Relaxed structures from a DFT study of these cases:
- MoOCl4 adsorbed on 4H-SiC(0001), with one H on each top Si atom
- the reaction Si-H* + MoOCl4 → Si-(MoOCl4·H)* on 4H-SiC(0001), with one H on each top Si atom
- the reaction Si-H* + MoOCl4 → Si-Cl* + MoHOCl3 on 4H-SiC(0001), with one H on each top Si atom
- the reaction Si-H* + MoOCl4 → Si-MoOCl3* + HCl on 4H-SiC(0001), with one H on each top Si atom

They can include metastable forms and reference structures, such as a clean host or a free molecule. Learned potentials proposed many of the starting structures, and made any amorphous part.

A slab (C48Cl3H23MoOSi48), relaxed in r2SCAN+rVV10 with the first 36 atoms held:
124
Lattice="10.6518 0 0 -5.3259 9.2248 0 0 0 30" pbc="T T F"
H 0 0 6
H 5.326 0 6
H 2.663 1.537 6
H 7.989 1.537 6
H 0 3.075 6
H 5.326 3.075 6
H -2.663 4.612 6
H 2.663 4.612 6
H 0 6.15 6
H 5.326 6.15 6
H -2.663 7.687 6
H 2.663 7.687 6
C 0 0 7.098
C 5.326 0 7.098
C 2.663 1.537 7.098
C 7.989 1.537 7.098
C 0 3.075 7.098
C 5.326 3.075 7.098
C -2.663 4.612 7.098
C 2.663 4.612 7.098
C 0 6.15 7.098
C 5.326 6.15 7.098
C -2.663 7.687 7.098
C 2.663 7.687 7.098
Si 3.551 0 7.729
Si 8.876 0 7.729
Si 0.888 1.537 7.729
Si 6.214 1.537 7.729
Si -1.775 3.075 7.729
Si 3.551 3.075 7.729
Si 0.888 4.612 7.729
Si 6.214 4.612 7.729
Si -1.775 6.15 7.729
Si 3.551 6.15 7.729
Si -4.438 7.687 7.729
Si 0.888 7.687 7.729
C 8.875 0.004 9.615
C 0.885 1.541 9.615
C 6.214 1.537 9.618
C -1.776 3.077 9.62
C 3.555 3.074 9.615
C 0.888 4.612 9.618
C 6.216 4.613 9.619
C -1.776 6.148 9.619
C 3.554 6.15 9.615
C -4.439 7.688 9.618
C 0.887 7.683 9.615
C -1.777 9.222 9.615
Si -0.002 0.003 10.243
Si 2.662 1.538 10.238
Si 5.331 3.075 10.249
Si 2.667 4.611 10.24
Si -0.003 6.146 10.249
Si 5.329 6.15 10.248
Si -2.664 7.685 10.248
Si 2.664 7.689 10.238
Si 0 9.22 10.24
Si 7.988 1.541 10.251
Si -0.002 3.078 10.251
Si -2.663 4.612 10.255
C -0.002 0.004 12.122
C 2.66 1.538 12.113
C 7.987 1.544 12.14
C -0.004 3.079 12.14
C 5.333 3.075 12.137
C -2.663 4.613 12.147
C 2.669 4.609 12.117
C -0.003 6.144 12.137
C 5.331 6.149 12.135
C -2.664 7.683 12.135
C 2.665 7.69 12.113
C 0 9.218 12.117
Si 4.435 1.529 12.74
Si 1.785 6.149 12.741
Si 1.773 0.003 12.753
Si -0.888 1.538 12.77
Si 1.778 3.076 12.754
Si 7.107 3.083 12.794
Si -0.897 4.612 12.794
Si 4.44 4.612 12.764
Si -3.547 6.145 12.785
Si -0.888 7.686 12.764
Si 4.438 7.691 12.753
Si 1.773 9.223 12.754
C 1.769 0.008 14.636
C 4.428 1.517 14.611
C 1.783 3.077 14.639
C 1.798 6.149 14.611
C 4.435 7.696 14.636
C 1.77 9.22 14.639
C -0.889 1.54 14.664
C 7.104 3.083 14.717
C -0.896 4.614 14.717
C 4.443 4.61 14.661
C -3.552 6.153 14.694
C -0.888 7.682 14.661
Si 5.3 3.043 15.247
Si 0.041 6.156 15.247
Si 0 0 15.266
Si 5.323 0 15.258
Si 2.665 1.536 15.25
Si 7.986 1.519 15.283
Si 0.018 3.068 15.283
Si 2.664 4.615 15.258
Si 5.313 6.166 15.271
Si -2.67 7.707 15.271
Si 2.663 7.685 15.25
Si -2.675 4.634 15.418
H 5.322 0.027 16.749
H 2.681 1.535 16.741
H 5.196 2.903 16.708
H 2.642 4.63 16.749
H 0.214 6.177 16.708
H 2.656 7.671 16.741
H 7.972 1.438 16.765
H 0.095 3.04 16.765
H 5.273 6.235 16.752
H -2.71 7.776 16.752
H -5.317 9.209 16.756
O -1.81 3.138 18.281
Cl 5.803 4.284 18.526
Cl -1.285 6.343 18.526
Mo -2.623 4.544 18.606
Cl -2.783 4.818 20.894

A slab (C48Cl3H23MoOSi48), relaxed in r2SCAN+rVV10 with the first 36 atoms held:
124
Lattice="10.6518 0 0 -5.3259 9.2248 0 0 0 30" pbc="T T F"
H 0 0 6
H 5.326 0 6
H 2.663 1.537 6
H 7.989 1.537 6
H 0 3.075 6
H 5.326 3.075 6
H -2.663 4.612 6
H 2.663 4.612 6
H 0 6.15 6
H 5.326 6.15 6
H -2.663 7.687 6
H 2.663 7.687 6
C 0 0 7.098
C 5.326 0 7.098
C 2.663 1.537 7.098
C 7.989 1.537 7.098
C 0 3.075 7.098
C 5.326 3.075 7.098
C -2.663 4.612 7.098
C 2.663 4.612 7.098
C 0 6.15 7.098
C 5.326 6.15 7.098
C -2.663 7.687 7.098
C 2.663 7.687 7.098
Si 3.551 0 7.729
Si 8.876 0 7.729
Si 0.888 1.537 7.729
Si 6.214 1.537 7.729
Si -1.775 3.075 7.729
Si 3.551 3.075 7.729
Si 0.888 4.612 7.729
Si 6.214 4.612 7.729
Si -1.775 6.15 7.729
Si 3.551 6.15 7.729
Si -4.438 7.687 7.729
Si 0.888 7.687 7.729
C 3.551 -0.001 9.616
C 8.877 0 9.617
C 0.888 1.538 9.617
C 6.214 1.537 9.617
C -1.775 3.075 9.617
C 3.552 3.075 9.617
C 0.888 4.612 9.617
C 6.214 4.612 9.617
C -1.775 6.149 9.617
C 3.551 6.15 9.616
C -4.438 7.687 9.617
C 0.888 7.686 9.617
Si 0 0 10.246
Si 2.663 1.537 10.245
Si 7.989 1.538 10.247
Si 0 3.075 10.247
Si 5.327 3.075 10.247
Si -2.662 4.612 10.246
Si 2.664 4.612 10.246
Si 0 6.149 10.247
Si 5.326 6.149 10.246
Si -2.662 7.687 10.246
Si 2.663 7.687 10.245
Si 0 9.224 10.246
C 0 0 12.128
C 2.663 1.537 12.126
C 7.99 1.537 12.131
C 0 3.074 12.131
C 5.327 3.075 12.131
C -2.662 4.612 12.133
C 2.664 4.612 12.128
C 0 6.149 12.131
C 5.326 6.149 12.13
C -2.662 7.687 12.13
C 2.663 7.687 12.127
C 0 9.223 12.128
Si 1.775 0.001 12.763
Si -0.887 1.536 12.767
Si 4.438 1.535 12.763
Si 1.777 3.075 12.764
Si 7.102 3.073 12.765
Si -0.886 4.611 12.765
Si 4.438 4.612 12.766
Si 1.777 6.149 12.763
Si -3.551 6.151 12.761
Si -0.887 7.687 12.766
Si 4.438 7.688 12.763
Si 1.775 9.223 12.764
C 1.775 0.002 14.652
C -0.887 1.537 14.659
C 4.438 1.534 14.651
C 1.779 3.074 14.652
C 7.1 3.069 14.669
C -0.881 4.611 14.669
C 4.44 4.611 14.658
C 1.779 6.149 14.651
C -3.555 6.157 14.661
C -0.887 7.686 14.658
C 4.437 7.689 14.652
C 1.775 9.221 14.652
Si -2.665 4.616 15.246
Si 5.327 -0.001 15.274
Si 2.664 1.537 15.272
Si 7.991 1.526 15.282
Si 0.009 3.068 15.282
Si 5.318 3.069 15.278
Si 2.663 4.611 15.274
Si 0.009 6.154 15.278
Si 5.319 6.154 15.276
Si -2.662 7.696 15.276
Si 2.663 7.686 15.272
Si -5.325 9.223 15.275
H 5.328 0.002 16.764
H 2.666 1.535 16.762
H 7.979 1.504 16.766
H 5.309 3.049 16.763
H 0.035 3.067 16.766
H 2.661 4.612 16.764
H 0.031 6.151 16.763
H 5.316 6.172 16.762
H -2.677 7.707 16.762
H 2.664 7.684 16.762
H -5.323 9.219 16.764
O -1.846 3.205 18.561
Cl 5.794 4.566 19.171
Cl -1.525 6.495 19.172
Mo -2.599 4.506 19.269
Cl -2.363 4.096 21.474

A slab (C48Cl3H23MoOSi48), relaxed in r2SCAN+rVV10 with the first 36 atoms held:
124
Lattice="10.6518 0 0 -5.3259 9.2248 0 0 0 30" pbc="T T F"
H 0 0 6
H 5.326 0 6
H 2.663 1.537 6
H 7.989 1.537 6
H 0 3.075 6
H 5.326 3.075 6
H -2.663 4.612 6
H 2.663 4.612 6
H 0 6.15 6
H 5.326 6.15 6
H -2.663 7.687 6
H 2.663 7.687 6
C 0 0 7.098
C 5.326 0 7.098
C 2.663 1.537 7.098
C 7.989 1.537 7.098
C 0 3.075 7.098
C 5.326 3.075 7.098
C -2.663 4.612 7.098
C 2.663 4.612 7.098
C 0 6.15 7.098
C 5.326 6.15 7.098
C -2.663 7.687 7.098
C 2.663 7.687 7.098
Si 3.551 0 7.729
Si 8.877 0 7.729
Si 0.888 1.537 7.729
Si 6.214 1.537 7.729
Si -1.775 3.075 7.729
Si 3.551 3.075 7.729
Si 0.888 4.612 7.729
Si 6.213 4.612 7.729
Si -1.775 6.15 7.729
Si 3.551 6.15 7.729
Si -4.438 7.687 7.729
Si 0.888 7.687 7.729
C 8.876 0.001 9.617
C 0.886 1.533 9.613
C 6.211 1.541 9.617
C -1.777 3.078 9.616
C 3.552 3.075 9.615
C 0.892 4.613 9.615
C 6.211 4.615 9.621
C -1.775 6.148 9.615
C 3.553 6.15 9.62
C 0.892 7.688 9.615
C 6.212 7.685 9.62
C -1.776 9.221 9.615
Si 2.662 1.536 10.237
Si 7.986 1.54 10.243
Si 0.001 3.074 10.236
Si 2.668 4.612 10.248
Si 7.985 4.615 10.249
Si 0.002 6.152 10.238
Si -2.664 7.682 10.247
Si 0 9.223 10.241
Si 5.323 9.22 10.249
Si 5.324 3.08 10.251
Si 5.325 6.151 10.258
Si 2.668 7.688 10.251
C 2.663 1.536 12.112
C 7.985 1.541 12.123
C 0.002 3.073 12.109
C 5.323 3.083 12.141
C 2.671 4.611 12.134
C 7.984 4.617 12.137
C 0.003 6.153 12.113
C -2.665 7.679 12.132
C 2.67 7.688 12.139
C 0 9.222 12.119
C 5.323 9.219 12.137
C 5.323 6.152 12.153
Si -0.891 1.542 12.749
Si 4.436 1.534 12.748
Si 1.776 3.07 12.749
Si -0.879 4.613 12.739
Si 7.1 0.002 12.757
Si 7.1 3.076 12.772
Si 4.441 4.622 12.798
Si 1.774 6.147 12.755
Si 7.091 6.15 12.792
Si -0.887 7.685 12.758
Si 4.441 7.683 12.802
Si -3.545 9.224 12.75
C 7.096 0.006 14.642
C -0.894 1.549 14.628
C 4.432 1.527 14.623
C 1.773 3.064 14.632
C -0.868 4.613 14.608
C 1.772 6.144 14.633
C -3.538 9.223 14.627
C 7.1 3.077 14.672
C 4.438 4.621 14.723
C 7.094 6.149 14.71
C -0.886 7.684 14.651
C 4.44 7.692 14.737
Si 0 3.078 15.247
Si 0.023 0.04 15.251
Si 5.323 0.003 15.26
Si 2.666 1.534 15.253
Si 7.993 1.534 15.269
Si 5.313 3.046 15.273
Si -2.622 4.608 15.251
Si 2.636 4.602 15.272
Si 0.003 6.143 15.255
Si -2.656 7.698 15.276
Si 2.628 7.685 15.273
Si 5.328 6.154 15.426
H 5.319 0.017 16.749
H 0.144 0.195 16.712
H 2.673 1.532 16.742
H 5.246 2.921 16.744
H -0.011 3.089 16.737
H -2.445 4.613 16.713
H -0.003 6.122 16.745
H 2.48 7.656 16.744
H 8.011 1.517 16.76
H 2.547 4.577 16.75
H -2.662 7.729 16.771
Cl 6.579 4.296 18.41
Mo 5.219 6.106 18.412
Cl 4.341 8.199 18.413
O 3.787 5.296 18.616
Cl 6.504 6.853 20.189
